Relaxed structures from a DFT study of the (31-42) twin boundary in hcp Ti

They can include metastable forms and reference structures, such as a clean host or a free molecule. Learned potentials proposed many of the starting structures, and made any amorphous part.

One form of the boundary (Ti78), relaxed in r2SCAN:
78
Lattice="6.8825 0 0 -0.6308 7.4559 0 0 0 26.3625" pbc="T T T"
Ti 2.618 3.944 0.348
Ti -0.227 3.429 0.652
Ti 0.7 6.081 1.163
Ti 4.796 5.508 1.331
Ti 6.38 0.798 1.742
Ti 3.553 0.266 1.991
Ti 4.482 2.869 2.547
Ti 1.675 2.455 2.556
Ti 2.582 5.155 3.097
Ti -0.211 4.527 3.436
Ti 0.734 7.3 3.746
Ti 4.799 6.72 3.977
Ti 6.382 1.787 4.54
Ti 3.535 1.218 4.921
Ti 4.461 4.073 5.044
Ti 1.782 3.403 5.115
Ti -0.331 6.009 5.944
Ti 2.525 5.86 5.989
Ti 1.255 1.141 6.734
Ti 6.564 3.414 6.807
Ti 5.446 0.699 7.157
Ti 3.411 2.803 7.228
Ti 4.352 5.291 7.927
Ti 2.491 7.271 8.202
Ti -0.199 6.419 8.578
Ti 1.612 4.328 8.704
Ti 5.625 3.123 9.113
Ti 0.794 1.538 9.482
Ti 3.37 2.031 9.942
Ti 5.278 0.041 10.261
Ti 1.759 6.683 10.484
Ti 3.746 4.729 10.769
Ti -0.397 5.144 11.135
Ti 5.523 2.466 11.682
Ti 1.489 3.152 11.7
Ti 0.55 0.385 12.238
Ti 3.366 0.869 12.551
Ti 1.769 5.641 13.021
Ti 4.601 6.236 13.058
Ti 3.633 3.512 13.529
Ti 6.479 4.027 13.834
Ti 5.552 1.374 14.344
Ti 1.455 1.948 14.512
Ti -0.128 6.658 14.923
Ti 2.698 7.19 15.172
Ti 1.77 4.587 15.728
Ti 4.577 5.001 15.737
Ti 3.67 2.301 16.278
Ti 6.463 2.928 16.617
Ti 5.518 0.156 16.927
Ti 1.453 0.736 17.158
Ti -0.13 5.669 17.721
Ti 2.716 6.238 18.102
Ti 1.791 3.383 18.225
Ti 4.469 4.053 18.296
Ti 6.582 1.447 19.126
Ti 3.727 1.596 19.171
Ti 4.997 6.315 19.916
Ti -0.312 4.042 19.988
Ti 0.806 6.757 20.338
Ti 2.841 4.653 20.409
Ti 1.9 2.165 21.108
Ti 3.76 0.185 21.383
Ti 6.451 1.037 21.76
Ti 4.639 3.128 21.885
Ti 0.626 4.333 22.294
Ti 5.457 5.918 22.664
Ti 2.881 5.425 23.123
Ti 0.974 7.415 23.443
Ti 4.493 0.773 23.665
Ti 2.506 2.726 23.951
Ti 6.649 2.312 24.316
Ti 4.763 4.304 24.881
Ti 0.729 4.99 24.863
Ti 5.702 7.071 25.42
Ti 2.886 6.587 25.732
Ti 1.651 1.22 26.24
Ti 4.482 1.815 26.202

One form of the boundary (Ti78), relaxed in r2SCAN:
78
Lattice="6.8825 0 0 -0.6308 7.4559 0 0 0 26.3643" pbc="T T T"
Ti 2.583 5.154 0.345
Ti -0.212 4.527 0.685
Ti 0.734 7.298 0.996
Ti 4.799 6.72 1.225
Ti 6.383 1.785 1.79
Ti 3.535 1.217 2.17
Ti 4.461 4.073 2.295
Ti 1.782 3.403 2.364
Ti 2.524 5.86 3.239
Ti -0.331 6.009 3.194
Ti 1.256 1.141 3.984
Ti 6.564 3.414 4.057
Ti 5.447 0.699 4.406
Ti 3.411 2.803 4.477
Ti 4.352 5.29 5.175
Ti 2.492 7.268 5.453
Ti -0.199 6.419 5.827
Ti 1.612 4.327 5.953
Ti 5.625 3.126 6.364
Ti 0.793 1.537 6.731
Ti 3.37 2.031 7.19
Ti 5.278 0.04 7.512
Ti 1.758 6.684 7.733
Ti 3.745 4.73 8.019
Ti -0.398 5.145 8.385
Ti 5.522 2.467 8.933
Ti 1.488 3.152 8.948
Ti 0.55 0.386 9.488
Ti 3.365 0.869 9.8
Ti 1.769 5.642 10.27
Ti 4.6 6.237 10.308
Ti 3.632 3.513 10.779
Ti 6.479 4.027 11.083
Ti 5.551 1.375 11.594
Ti 1.455 1.948 11.761
Ti -0.13 6.658 12.173
Ti 2.699 7.19 12.422
Ti 1.769 4.587 12.978
Ti 4.577 5.002 12.988
Ti 3.668 2.302 13.527
Ti 6.464 2.929 13.867
Ti 5.518 0.157 14.178
Ti 1.453 0.736 14.408
Ti -0.131 5.671 14.972
Ti 2.716 6.239 15.352
Ti 1.79 3.383 15.477
Ti 4.47 4.053 15.547
Ti 6.583 1.447 16.376
Ti 3.727 1.596 16.421
Ti -0.313 4.042 17.239
Ti 4.996 6.315 17.166
Ti 0.805 6.757 17.588
Ti 2.841 4.653 17.659
Ti 1.9 2.165 18.357
Ti 3.76 0.187 18.635
Ti 6.451 1.037 19.009
Ti 4.64 3.129 19.135
Ti 0.627 4.33 19.546
Ti 5.459 5.919 19.913
Ti 2.882 5.425 20.372
Ti 0.973 7.416 20.694
Ti 4.493 0.772 20.915
Ti 2.507 2.726 21.201
Ti 6.65 2.311 21.567
Ti 4.764 4.303 22.13
Ti 0.73 4.989 22.115
Ti 5.702 7.07 22.67
Ti 2.887 6.587 22.982
Ti 1.652 1.219 23.49
Ti 4.483 1.814 23.452
Ti 2.619 3.943 23.961
Ti -0.227 3.429 24.265
Ti 0.701 6.081 24.777
Ti 4.797 5.508 24.943
Ti 6.381 0.798 25.355
Ti 3.553 0.266 25.604
Ti 1.675 2.454 26.17
Ti 4.483 2.869 26.16

One form of the boundary (Ti162), relaxed in r2SCAN:
162
Lattice="13.7651 0 0 -0.6308 7.4559 0 0 0 27.5715" pbc="T T T"
Ti 8.941 3.614 0.344
Ti 12.984 3.363 0.38
Ti 2.089 3.402 0.544
Ti 6.107 3.258 0.569
Ti 0.031 6.013 1.096
Ti 7.014 5.994 1.074
Ti 11.161 5.395 1.333
Ti 12.752 0.794 1.43
Ti 4.257 5.254 1.421
Ti 2.884 0.152 1.715
Ti 5.741 0.571 1.678
Ti 9.934 0.063 1.807
Ti 10.783 2.553 2.303
Ti 3.963 2.567 2.663
Ti 8.999 4.583 2.709
Ti 1.949 4.778 2.705
Ti 7.878 1.848 2.863
Ti 1.092 1.81 3.019
Ti 13.014 3.987 3.019
Ti 6.266 4.159 3.118
Ti 11.304 7.164 3.655
Ti 0.157 6.456 3.916
Ti 6.104 6.804 4.041
Ti 3.023 6.946 4.082
Ti 8.797 6.426 4.468
Ti 4.065 4.445 4.847
Ti 10.896 4.517 4.823
Ti 10.003 1.675 4.927
Ti 1.112 3.895 4.934
Ti 8.107 3.75 5.047
Ti 5.756 2.087 5.097
Ti 12.773 2.153 5.204
Ti 2.903 1.794 5.345
Ti 4.462 7.129 6.222
Ti 11.052 7.178 6.196
Ti 0.776 0.297 6.278
Ti 7.804 0.441 6.311
Ti 6.256 5.08 6.509
Ti 13.023 4.884 6.613
Ti 2.117 5.698 6.699
Ti 8.961 5.448 7.095
Ti 1.152 2.949 7.432
Ti 10.735 3.197 7.356
Ti 4.054 3.413 7.488
Ti 7.892 2.944 7.57
Ti 3.008 0.756 8.012
Ti 9.913 0.611 8.151
Ti 12.694 1.289 8.239
Ti 5.806 1.299 8.346
Ti 11.199 5.932 8.682
Ti 4.189 6.046 8.729
Ti 0.214 6.503 8.815
Ti 6.995 6.528 8.937
Ti 12.969 3.898 9.388
Ti 6.175 3.912 9.474
Ti 2.052 4.432 9.607
Ti 9.006 4.456 9.735
Ti 1.084 1.678 10.028
Ti 8.002 1.701 10.089
Ti 3.91 2.296 10.239
Ti 10.789 2.275 10.224
Ti 2.359 7.073 10.723
Ti 9.228 7.106 10.837
Ti 12.679 0.017 10.867
Ti 5.815 0.116 10.993
Ti 4.246 4.9 11.407
Ti 11.144 4.776 11.531
Ti 0.153 5.438 11.61
Ti 7.054 5.459 11.696
Ti 12.997 2.641 11.969
Ti 6.078 2.739 12.095
Ti 2.048 3.25 12.237
Ti 8.898 3.232 12.355
Ti 1.108 0.657 12.739
Ti 8.023 0.63 12.892
Ti 3.92 1.145 13.022
Ti 10.817 1.314 13.128
Ti 2.33 5.88 13.328
Ti 9.221 5.898 13.393
Ti 11.985 6.529 13.488
Ti 5.151 6.425 13.681
Ti 4.193 3.842 14.13
Ti 0.15 4.093 14.166
Ti 11.045 4.054 14.33
Ti 7.027 4.198 14.355
Ti 13.103 1.443 14.882
Ti 6.12 1.462 14.86
Ti 1.974 2.061 15.119
Ti 8.877 2.202 15.206
Ti 0.382 6.662 15.216
Ti 7.394 6.885 15.464
Ti 10.25 7.304 15.501
Ti 3.2 7.393 15.593
Ti 2.351 4.903 16.089
Ti 9.171 4.888 16.449
Ti 11.186 2.678 16.491
Ti 4.135 2.873 16.495
Ti 5.256 5.608 16.649
Ti 0.121 3.469 16.805
Ti 12.042 5.646 16.805
Ti 6.869 3.297 16.904
Ti 1.83 0.292 17.441
Ti 12.977 1 17.702
Ti 7.031 0.651 17.827
Ti 10.112 0.51 17.868
Ti 4.337 1.03 18.254
Ti 2.238 2.939 18.609
Ti 9.07 3.011 18.633
Ti 12.023 3.561 18.72
Ti 3.131 5.781 18.713
Ti 5.028 3.706 18.832
Ti 7.378 5.369 18.883
Ti 0.362 5.303 18.989
Ti 10.231 5.662 19.13
Ti 2.082 0.278 19.982
Ti 8.672 0.327 20.008
Ti 5.33 7.015 20.097
Ti 12.358 7.159 20.064
Ti 6.878 2.376 20.294
Ti 0.111 2.572 20.398
Ti 11.018 1.758 20.485
Ti 4.173 2.008 20.88
Ti 2.399 4.259 21.142
Ti 11.982 4.507 21.218
Ti 9.08 4.043 21.274
Ti 5.243 4.512 21.356
Ti 10.126 6.7 21.798
Ti 3.221 6.845 21.937
Ti 0.44 6.167 22.025
Ti 7.328 6.157 22.132
Ti 8.945 1.41 22.515
Ti 1.936 1.524 22.468
Ti 12.92 0.953 22.601
Ti 6.14 0.928 22.722
Ti 0.165 3.558 23.174
Ti 6.959 3.544 23.26
Ti 11.082 3.023 23.392
Ti 4.129 3 23.521
Ti 12.05 5.778 23.814
Ti 5.133 5.755 23.875
Ti 2.345 5.18 24.009
Ti 9.225 5.16 24.025
Ti 10.775 0.383 24.509
Ti 3.906 0.35 24.623
Ti 0.455 7.439 24.652
Ti 7.319 7.34 24.779
Ti 8.888 2.556 25.193
Ti 1.991 2.68 25.316
Ti 12.982 2.018 25.395
Ti 6.081 1.997 25.482
Ti 0.137 4.815 25.755
Ti 7.056 4.717 25.881
Ti 11.086 4.205 26.023
Ti 4.236 4.224 26.14
Ti 12.026 6.799 26.525
Ti 5.111 6.825 26.678
Ti 9.215 6.311 26.808
Ti 2.317 6.142 26.914
Ti 10.804 1.576 27.114
Ti 3.914 1.558 27.179
Ti 1.15 0.927 27.274
Ti 7.984 1.031 27.467

One form of the boundary (Ti78), relaxed in r2SCAN:
78
Lattice="6.8825 0 0 -0.6308 7.4559 0 0 0 26.3647" pbc="T T T"
Ti 5.524 0.862 0.538
Ti 1.449 1.279 0.529
Ti 6.453 3.466 1.094
Ti 3.625 2.935 1.344
Ti 4.578 5.68 1.757
Ti 1.792 5.107 1.922
Ti 3.35 0.303 2.432
Ti -0.127 7.246 2.738
Ti 5.523 1.917 3.246
Ti 1.471 2.513 3.21
Ti 6.488 4.602 3.715
Ti 3.673 4.117 4.029
Ti 1.761 6.199 4.584
Ti 4.61 6.884 4.57
Ti 3.355 1.421 5.129
Ti 0.616 1.005 5.5
Ti 5.512 2.96 5.782
Ti 1.518 3.772 6.005
Ti -0.391 5.76 6.328
Ti 3.913 5.268 6.79
Ti 1.867 6.859 7.152
Ti 5.366 0.602 7.563
Ti 3.553 2.692 7.687
Ti 6.246 3.538 8.063
Ti 1.225 1.562 8.345
Ti -0.35 6.531 9.039
Ti 1.689 4.428 9.11
Ti 4.382 4.865 9.535
Ti 2.81 7.138 9.46
Ti 6.28 2.128 10.279
Ti 3.425 2.277 10.32
Ti 1.337 0.341 11.22
Ti 4.91 7.128 11.154
Ti -0.219 4.942 11.347
Ti 2.628 5.508 11.728
Ti 1.674 2.987 12.29
Ti 4.493 3.565 12.52
Ti 3.547 0.796 12.831
Ti 6.343 1.421 13.174
Ti 4.803 6.176 13.711
Ti 0.728 6.594 13.721
Ti -0.201 3.99 14.276
Ti 2.627 4.521 14.526
Ti 1.674 1.776 14.939
Ti 4.46 2.349 15.105
Ti 2.902 7.153 15.615
Ti 6.379 0.21 15.92
Ti 4.781 4.943 16.392
Ti 0.729 5.538 16.429
Ti -0.236 2.854 16.898
Ti 2.579 3.338 17.211
Ti 1.641 0.572 17.753
Ti 4.49 1.257 17.766
Ti 2.897 6.035 18.312
Ti 5.635 6.451 18.682
Ti 0.74 4.496 18.965
Ti 4.734 3.684 19.187
Ti 6.643 1.696 19.51
Ti 2.339 2.188 19.972
Ti 4.385 0.597 20.334
Ti 0.886 6.854 20.746
Ti 2.699 4.764 20.87
Ti 0.006 3.918 21.246
Ti 5.027 5.893 21.527
Ti 6.602 0.925 22.221
Ti 4.563 3.028 22.293
Ti 3.441 0.318 22.643
Ti 1.869 2.591 22.718
Ti 2.827 5.179 23.503
Ti -0.028 5.328 23.461
Ti 1.342 0.328 24.337
Ti 4.914 7.115 24.402
Ti 6.471 2.514 24.529
Ti 3.624 1.947 24.911
Ti 4.578 4.469 25.473
Ti 1.758 3.891 25.702
Ti 2.705 6.66 26.013
Ti -0.091 6.035 26.356

One form of the boundary (Ti78), relaxed in r2SCAN:
78
Lattice="6.8825 0 0 -0.6308 7.4559 0 0 0 26.3645" pbc="T T T"
Ti 1.455 1.948 0.1
Ti 5.551 1.375 0.266
Ti 6.479 4.028 0.777
Ti 3.633 3.513 1.081
Ti 1.769 5.642 1.59
Ti 4.6 6.237 1.553
Ti 3.365 0.869 2.06
Ti 0.55 0.386 2.372
Ti 5.522 2.467 2.927
Ti 1.489 3.153 2.913
Ti -0.398 5.145 3.476
Ti 3.746 4.73 3.842
Ti 1.759 6.683 4.127
Ti 5.28 0.04 4.349
Ti 3.371 2.031 4.67
Ti 0.795 1.537 5.13
Ti 5.627 3.123 5.496
Ti 1.613 4.327 5.907
Ti -0.198 6.418 6.034
Ti 2.493 7.268 6.407
Ti 4.353 5.289 6.685
Ti 3.411 2.803 7.384
Ti 5.447 0.698 7.455
Ti 6.566 3.414 7.803
Ti 1.256 1.14 7.877
Ti 2.525 5.858 8.621
Ti -0.331 6.008 8.667
Ti 1.783 3.402 9.496
Ti 4.462 4.072 9.565
Ti 3.536 1.215 9.69
Ti 6.383 1.784 10.071
Ti 4.799 6.719 10.635
Ti 0.734 7.298 10.865
Ti -0.212 4.526 11.176
Ti 2.583 5.154 11.516
Ti 1.675 2.453 12.055
Ti 4.483 2.869 12.064
Ti 3.553 0.265 12.621
Ti 6.381 0.797 12.87
Ti 4.797 5.507 13.282
Ti 0.7 6.081 13.448
Ti -0.227 3.428 13.959
Ti 2.619 3.943 14.263
Ti 1.651 1.218 14.735
Ti 4.483 1.814 14.772
Ti 2.886 6.587 15.243
Ti 5.701 7.07 15.554
Ti 4.763 4.303 16.095
Ti 0.729 4.989 16.11
Ti 6.649 2.311 16.658
Ti 2.505 2.726 17.024
Ti 4.492 0.773 17.309
Ti 0.972 7.415 17.531
Ti 2.881 5.425 17.852
Ti 5.456 5.919 18.312
Ti 0.625 4.333 18.679
Ti 4.639 3.129 19.089
Ti 6.45 1.038 19.216
Ti 3.759 0.188 19.59
Ti 1.898 2.167 19.868
Ti 2.841 4.653 20.566
Ti 0.804 6.758 20.637
Ti -0.314 4.042 20.985
Ti 4.995 6.316 21.059
Ti 6.582 1.448 21.849
Ti 3.727 1.598 21.803
Ti 1.79 3.384 22.747
Ti 4.469 4.054 22.679
Ti 2.716 6.24 22.872
Ti -0.131 5.672 23.253
Ti 1.453 0.737 23.818
Ti 5.517 0.158 24.047
Ti 6.463 2.93 24.358
Ti 3.668 2.302 24.698
Ti 1.769 4.587 25.247
Ti 4.576 5.003 25.237
Ti 2.699 7.191 25.803
Ti -0.129 6.658 26.052

The cleaved cell (Ti162, net moment 16.8 μB), relaxed in r2SCAN:
162
Lattice="13.7651 0 0 -0.6308 7.4559 0 0 0 40.5715" pbc="T T F"
Ti 4.677 0.024 6.877
Ti 11.534 0 6.876
Ti 7.805 0.247 7.102
Ti 0.933 0.255 7.053
Ti 5.943 5.134 7.416
Ti 12.803 5.111 7.386
Ti 2.074 5.596 7.651
Ti 8.909 5.583 7.653
Ti 0.999 2.971 8.126
Ti 7.892 2.959 8.186
Ti 3.906 3.34 8.243
Ti 10.762 3.317 8.228
Ti 2.991 0.738 8.776
Ti 9.874 0.701 8.813
Ti 5.778 1.325 8.994
Ti 12.645 1.323 8.957
Ti 11.085 6.045 9.31
Ti 4.227 6.08 9.332
Ti 0.151 6.574 9.513
Ti 7.051 6.572 9.603
Ti 12.952 3.972 10.027
Ti 6.088 3.97 10.062
Ti 2.07 4.425 10.257
Ti 8.935 4.461 10.311
Ti 1.051 1.757 10.693
Ti 7.934 1.771 10.758
Ti 10.763 2.303 10.923
Ti 3.906 2.299 10.958
Ti 2.299 7.08 11.4
Ti 12.652 0.066 11.544
Ti 9.21 7.122 11.516
Ti 5.767 0.117 11.64
Ti 11.094 4.841 12.129
Ti 4.23 4.912 12.101
Ti 0.124 5.448 12.304
Ti 7.032 5.473 12.34
Ti 6.078 2.75 12.744
Ti 12.953 2.695 12.658
Ti 2.014 3.277 12.918
Ti 8.887 3.282 13.007
Ti 1.085 0.683 13.404
Ti 7.996 0.679 13.519
Ti 3.915 1.168 13.696
Ti 10.791 1.327 13.801
Ti 2.318 5.912 13.998
Ti 9.188 5.933 14.066
Ti 11.956 6.548 14.149
Ti 5.144 6.455 14.341
Ti 4.156 3.875 14.797
Ti 0.152 4.116 14.86
Ti 11.041 4.078 14.977
Ti 6.999 4.204 15.003
Ti 6.114 1.477 15.548
Ti 13.074 1.468 15.553
Ti 1.957 2.07 15.801
Ti 8.867 2.229 15.863
Ti 0.356 6.684 15.88
Ti 7.385 6.893 16.104
Ti 10.242 7.315 16.161
Ti 3.194 7.409 16.251
Ti 2.335 4.925 16.782
Ti 9.157 4.918 17.106
Ti 11.169 2.727 17.167
Ti 4.128 2.885 17.165
Ti 5.243 5.642 17.317
Ti 0.125 3.475 17.489
Ti 12.04 5.661 17.483
Ti 6.864 3.339 17.566
Ti 1.828 0.289 18.112
Ti 13.014 0.979 18.376
Ti 7.091 0.698 18.476
Ti 10.164 0.509 18.559
Ti 4.388 0.998 18.898
Ti 2.228 2.925 19.286
Ti 9.089 3.013 19.282
Ti 12.042 3.524 19.413
Ti 3.148 5.758 19.423
Ti 5.036 3.7 19.491
Ti 7.385 5.381 19.563
Ti 0.367 5.302 19.683
Ti 10.248 5.651 19.817
Ti 2.097 0.27 20.657
Ti 8.699 0.335 20.696
Ti 12.369 7.173 20.749
Ti 5.356 7.032 20.778
Ti 6.915 2.401 20.962
Ti 0.127 2.566 21.118
Ti 11.018 1.762 21.197
Ti 4.197 1.972 21.546
Ti 2.409 4.219 21.84
Ti 11.998 4.519 21.9
Ti 9.104 4.034 21.958
Ti 5.274 4.511 21.994
Ti 10.156 6.694 22.494
Ti 3.237 6.814 22.602
Ti 0.44 6.166 22.704
Ti 7.359 6.149 22.799
Ti 8.964 1.409 23.217
Ti 1.947 1.494 23.166
Ti 12.932 0.942 23.325
Ti 6.165 0.915 23.372
Ti 6.98 3.549 23.927
Ti 0.196 3.571 23.859
Ti 4.127 3.043 24.142
Ti 11.112 3.032 24.064
Ti 5.14 5.743 24.532
Ti 12.067 5.758 24.547
Ti 2.339 5.196 24.741
Ti 9.249 5.158 24.706
Ti 3.94 0.408 25.219
Ti 10.774 0.402 25.211
Ti 7.325 7.335 25.438
Ti 0.482 7.381 25.395
Ti 8.933 2.543 25.878
Ti 2.007 2.602 25.958
Ti 6.105 2.037 26.143
Ti 12.967 2.03 26.066
Ti 0.139 4.747 26.534
Ti 7.079 4.715 26.575
Ti 4.243 4.222 26.789
Ti 11.09 4.183 26.771
Ti 12.07 6.856 27.226
Ti 5.156 6.882 27.277
Ti 2.327 6.332 27.462
Ti 9.25 6.337 27.459
Ti 10.82 1.548 27.941
Ti 3.897 1.578 27.898
Ti 1.084 1.048 28.115
Ti 8.004 1.032 28.127
Ti 2.057 3.71 28.624
Ti 8.906 3.711 28.604
Ti 12.999 3.211 28.749
Ti 6.069 3.185 28.816
Ti 0.162 5.913 29.298
Ti 7.064 5.856 29.252
Ti 4.212 5.372 29.506
Ti 11.085 5.365 29.464
Ti 12.7 0.589 29.929
Ti 5.831 0.548 29.959
Ti 9.837 0.029 30.237
Ti 2.985 0.101 30.186
Ti 10.844 2.705 30.579
Ti 3.918 2.739 30.671
Ti 7.98 2.188 30.839
Ti 1.098 2.168 30.879
Ti 2.029 4.896 31.237
Ti 8.963 4.822 31.336
Ti 13.025 4.288 31.409
Ti 6.139 4.344 31.479
Ti 7.007 6.995 31.948
Ti 0.217 6.896 32.01
Ti 4.101 6.53 32.102
Ti 11.133 6.541 32.059
Ti 5.779 1.729 32.513
Ti 12.738 1.71 32.637
Ti 2.826 1.27 32.82
Ti 9.802 1.426 32.758
Ti 4.09 3.823 33.173
Ti 11.006 4.047 33.229
Ti 0.938 3.592 33.333
Ti 7.837 3.477 33.416
Ti 8.995 6.264 33.695

The cleaved cell (Ti162, net moment 5.4 μB), relaxed in r2SCAN:
162
Lattice="13.7651 0 0 -0.6308 7.4559 0 0 0 40.5715" pbc="T T F"
Ti 5.859 6.592 6.75
Ti 2.325 6.692 6.86
Ti 8.923 6.819 6.92
Ti 7.86 4.133 7.237
Ti 0.991 4.092 7.323
Ti 3.936 4.605 7.534
Ti 10.967 4.643 7.508
Ti 2.888 1.891 7.977
Ti 9.725 2.034 7.97
Ti 5.848 2.31 8.105
Ti 12.634 2.367 8.109
Ti 11.059 7.205 8.637
Ti 0.809 0.228 8.703
Ti 4.243 7.201 8.66
Ti 7.677 0.319 8.876
Ti 13.027 4.975 9.244
Ti 6.115 5.066 9.174
Ti 8.924 5.526 9.38
Ti 2.043 5.58 9.394
Ti 1.121 2.889 9.834
Ti 7.954 2.939 9.948
Ti 3.979 3.387 10.065
Ti 10.812 3.397 10.112
Ti 9.875 0.713 10.58
Ti 2.929 0.765 10.566
Ti 5.788 1.263 10.836
Ti 12.715 1.278 10.755
Ti 11.069 6.043 11.199
Ti 4.211 6.022 11.263
Ti 0.154 6.56 11.4
Ti 7.056 6.531 11.467
Ti 12.971 3.909 11.927
Ti 6.109 3.89 11.953
Ti 2.038 4.385 12.127
Ti 8.926 4.45 12.185
Ti 1.083 1.697 12.584
Ti 7.979 1.72 12.587
Ti 10.79 2.244 12.773
Ti 3.914 2.265 12.815
Ti 2.34 7.042 13.232
Ti 12.672 0.045 13.424
Ti 9.228 7.094 13.353
Ti 5.805 0.106 13.525
Ti 4.242 4.891 13.943
Ti 11.114 4.804 13.96
Ti 0.147 5.423 14.169
Ti 7.049 5.442 14.192
Ti 12.978 2.68 14.531
Ti 6.092 2.738 14.617
Ti 2.036 3.246 14.789
Ti 8.908 3.233 14.863
Ti 1.1 0.652 15.278
Ti 8.027 0.632 15.389
Ti 3.924 1.119 15.539
Ti 10.814 1.286 15.655
Ti 2.339 5.873 15.869
Ti 9.213 5.893 15.909
Ti 11.976 6.504 16.01
Ti 5.167 6.406 16.207
Ti 4.189 3.816 16.655
Ti 0.172 4.082 16.734
Ti 11.054 4.041 16.834
Ti 7.027 4.183 16.869
Ti 6.133 1.449 17.384
Ti 13.092 1.43 17.417
Ti 1.976 2.038 17.664
Ti 8.892 2.197 17.716
Ti 0.38 6.652 17.74
Ti 7.407 6.872 17.97
Ti 10.263 7.271 18.015
Ti 3.219 7.384 18.109
Ti 2.361 4.891 18.63
Ti 11.192 2.697 19.026
Ti 4.146 2.85 19.034
Ti 9.179 4.881 18.969
Ti 5.273 5.599 19.172
Ti 12.065 5.624 19.344
Ti 6.89 3.289 19.42
Ti 0.155 3.442 19.358
Ti 1.854 0.248 19.973
Ti 13.041 0.942 20.238
Ti 7.115 0.655 20.348
Ti 10.191 0.471 20.419
Ti 4.41 0.957 20.761
Ti 9.111 2.971 21.141
Ti 2.255 2.881 21.152
Ti 12.065 3.482 21.275
Ti 3.173 5.715 21.28
Ti 5.067 3.657 21.35
Ti 7.411 5.339 21.425
Ti 0.392 5.259 21.551
Ti 10.272 5.609 21.677
Ti 2.125 0.228 22.52
Ti 8.725 0.298 22.558
Ti 5.378 6.992 22.641
Ti 12.393 7.132 22.609
Ti 6.939 2.357 22.827
Ti 0.155 2.521 22.981
Ti 11.045 1.724 23.069
Ti 4.22 1.93 23.408
Ti 2.435 4.177 23.698
Ti 9.13 3.988 23.822
Ti 5.307 4.473 23.845
Ti 12.025 4.476 23.764
Ti 10.18 6.653 24.353
Ti 3.262 6.766 24.471
Ti 0.466 6.126 24.563
Ti 7.383 6.113 24.654
Ti 1.973 1.455 25.037
Ti 8.985 1.357 25.085
Ti 6.185 0.882 25.238
Ti 12.957 0.902 25.183
Ti 0.213 3.528 25.726
Ti 7.009 3.516 25.789
Ti 11.124 2.991 25.93
Ti 4.152 3.021 25.99
Ti 5.166 5.71 26.394
Ti 12.094 5.708 26.402
Ti 9.27 5.129 26.575
Ti 2.357 5.15 26.62
Ti 3.953 0.386 27.072
Ti 10.813 0.36 27.075
Ti 0.487 7.328 27.257
Ti 7.355 7.282 27.315
Ti 8.937 2.512 27.74
Ti 2.054 2.524 27.832
Ti 13.007 1.983 27.946
Ti 6.108 1.988 27.99
Ti 0.165 4.706 28.425
Ti 7.087 4.644 28.451
Ti 11.109 4.141 28.603
Ti 4.245 4.161 28.632
Ti 5.183 6.845 29.119
Ti 12.079 6.806 29.097
Ti 2.332 6.328 29.304
Ti 9.244 6.295 29.306
Ti 10.833 1.504 29.769
Ti 3.978 1.554 29.833
Ti 1.092 0.982 30.014
Ti 7.986 1.059 30.007
Ti 2.054 3.669 30.476
Ti 9.009 3.663 30.509
Ti 12.962 3.193 30.643
Ti 6.172 3.174 30.774
Ti 7.061 5.869 31.076
Ti 4.259 5.274 31.24
Ti 0.225 5.793 31.198
Ti 11.147 5.327 31.389
Ti 5.85 0.407 31.81
Ti 12.662 0.608 31.764
Ti 2.982 0.01 31.945
Ti 9.197 7.435 31.948
Ti 3.961 2.737 32.434
Ti 10.805 2.634 32.462
Ti 1.051 2.235 32.606
Ti 7.882 2.128 32.655
Ti 8.997 4.735 33.027
Ti 2.216 4.935 33.045
Ti 5.859 4.739 33.202
Ti 12.923 4.334 33.297
Ti 0.237 6.94 33.648
Ti 11.12 6.652 33.822
